Relaxed point defects in AuPd3 (Pm-3m)

Each is one defect in a periodic cell, named by the atoms that it adds and removes. Nearby atoms may have rearranged, and its site needn't be the most stable one. Unless it was free, the lattice is the bulk crystal's, which may come from another functional.

One interstitial C atom (Au16CPd48, net moment 10.8 μB), relaxed in r2SCAN with the lattice free:
65
Lattice="-7.9497 -7.9497 0 0 7.9497 7.9497 15.8994 15.8994 -15.8994" pbc="T T T"
Pd 5.965 7.951 -9.94
Pd 7.947 9.937 -9.934
Pd 9.94 11.929 -9.934
Pd 11.926 13.912 -9.94
Au 3.996 7.931 -7.971
Pd 5.971 9.937 -7.957
Au 7.952 11.925 -7.953
Pd 9.94 13.906 -7.957
Pd 0.003 1.987 -5.965
Pd 1.99 3.974 -5.965
Pd 3.982 5.956 -5.965
Pd 5.971 7.945 -5.965
Pd 4.014 9.937 -5.965
Pd 5.971 11.929 -5.965
Pd 7.947 13.906 -5.965
Pd 9.94 15.863 -5.965
C 9.94 17.887 -5.965
Au 0.002 3.975 -3.978
Pd 1.99 5.956 -3.973
Au 3.996 7.931 -3.959
Pd 5.971 9.937 -3.973
Au 3.996 11.943 -3.959
Pd 5.965 13.912 -3.979
Au 7.933 15.881 -3.959
Pd 9.94 17.887 -3.941
Pd -1.985 0.001 -1.99
Pd -0.002 1.987 -1.997
Pd 1.99 3.98 -1.997
Pd 0.003 5.962 -1.99
Pd 3.976 5.962 -1.99
Pd 1.99 7.945 -1.984
Pd 3.982 9.937 -1.984
Pd 5.965 11.924 -1.99
Au -3.972 0 -0.003
Pd -1.991 1.987 -0.008
Au -0.016 3.994 -0.022
Pd 1.99 5.969 -0.008
Au 0.002 7.95 -0.003
Pd 1.99 9.937 -0.002
Au 3.977 11.925 -0.003
Pd 5.965 13.912 -0.002
Pd -5.96 -3.938 1.985
Pd -3.968 -1.981 1.985
Pd -1.991 -0.005 1.985
Pd -0.034 1.987 1.985
Pd -1.991 3.98 1.985
Pd -0.002 5.969 1.985
Pd 1.99 7.95 1.985
Pd 3.977 9.937 1.985
Pd -5.96 -1.981 3.977
Au -3.972 0 3.972
Pd -1.991 1.987 3.977
Au -3.972 3.975 3.972
Au -0.016 3.994 3.991
Pd -1.985 5.962 3.971
Au 0.002 7.95 3.972
Pd 1.99 9.937 3.971
Pd -7.946 -1.987 5.959
Pd -5.96 -0.005 5.953
Pd -3.968 1.987 5.953
Pd -1.985 3.974 5.959
Pd -5.96 1.987 7.91
Au -3.954 3.994 7.928
Pd -1.985 5.962 7.948
Au -0.016 7.931 7.928
